Relaxed structures: CaRuPb2O6

The Ca and Pb atoms of CaRuPb2O6 were arranged in different patterns on the sites that they share. All patterns used one cell of 20 atoms with 6 of these sites, and the atoms and the lattice relaxed.

CaRuPb2O6 (R-3), R-3 order with 57% unlike pairs, spin-polarized, relaxed in r2SCAN:
{"group": "R-3", "cell": {"a": 5.936, "c": 13.546}, "sites": [["Ca", "3a", 0, 0, 0], ["O", "18f", 0.0493, 0.6125, 0.2513], ["Pb", "6c", 0, 0, 0.2648], ["Ru", "3b", 0, 0, 0.5]]}

CaRuPb2O6 (R-3), R-3 order with 57% unlike pairs, spin-polarized, relaxed in PBEsol (doubtful):
{"group": "R-3", "cell": {"a": 5.894, "c": 13.49}, "sites": [["Ca", "3a", 0, 0, 0], ["O", "18f", 0.0477, 0.6121, 0.2507], ["Pb", "6c", 0, 0, 0.264], ["Ru", "3b", 0, 0, 0.5]]}

CaRuPb2O6 (R3), R3 order with 71% unlike pairs, spin-polarized, relaxed in r2SCAN:
{"group": "R3", "cell": {"a": 5.96, "c": 13.685}, "sites": [["Ca", "3a", 0, 0, 0.7266], ["O", "9b", 0.0468, 0.7625, 0.5847], ["O", "9b", 0.0824, 0.3935, 0.0821], ["Pb", "3a", 0, 0, 0.0054], ["Pb", "3a", 0, 0, 0.2672], ["Ru", "3a", 0, 0, 0.5005]]}

CaRuPb2O6 (R3), R3 order with 71% unlike pairs, spin-polarized, relaxed in PBEsol:
{"group": "R3", "cell": {"a": 5.975, "c": 13.651}, "sites": [["Ca", "3a", 0, 0, 0.7238], ["O", "9b", 0.035, 0.7576, 0.5841], ["O", "9b", 0.0799, 0.4018, 0.0827], ["Pb", "3a", 0, 0, 0.0058], ["Pb", "3a", 0, 0, 0.2698], ["Ru", "3a", 0, 0, 0.5002]]}

CaRuPb2O6 (R-3), R-3 order with 50% unlike pairs, spin-polarized, relaxed in PBEsol:
{"group": "R-3", "cell": {"a": 5.961, "c": 27.226}, "sites": [["Ca", "6c", 0, 0, 0.3906], ["O", "18f", 0.0026, 0.7429, 0.9573], ["O", "18f", 0.0456, 0.761, 0.4588], ["Pb", "6c", 0, 0, 0.1181], ["Pb", "6c", 0, 0, 0.2548], ["Ru", "3a", 0, 0, 0], ["Ru", "3b", 0, 0, 0.5]]}

CaRuPb2O6 (R3), R3 order with 43% unlike pairs, spin-polarized, relaxed in PBEsol:
{"group": "R3", "cell": {"a": 5.938, "c": 26.99}, "sites": [["Ca", "3a", 0, 0, 0.0016], ["Ca", "3a", 0, 0, 0.3615], ["O", "9b", 0.0316, 0.7492, 0.7084], ["O", "9b", 0.0378, 0.7642, 0.2068], ["O", "9b", 0.0923, 0.3956, 0.46], ["O", "9b", 0.1039, 0.3766, 0.9582], ["Pb", "3a", 0, 0, 0.1317], ["Pb", "3a", 0, 0, 0.4996], ["Pb", "3a", 0, 0, 0.6344], ["Pb", "3a", 0, 0, 0.8706], ["Ru", "3a", 0, 0, 0.2511], ["Ru", "3a", 0, 0, 0.7491]]}
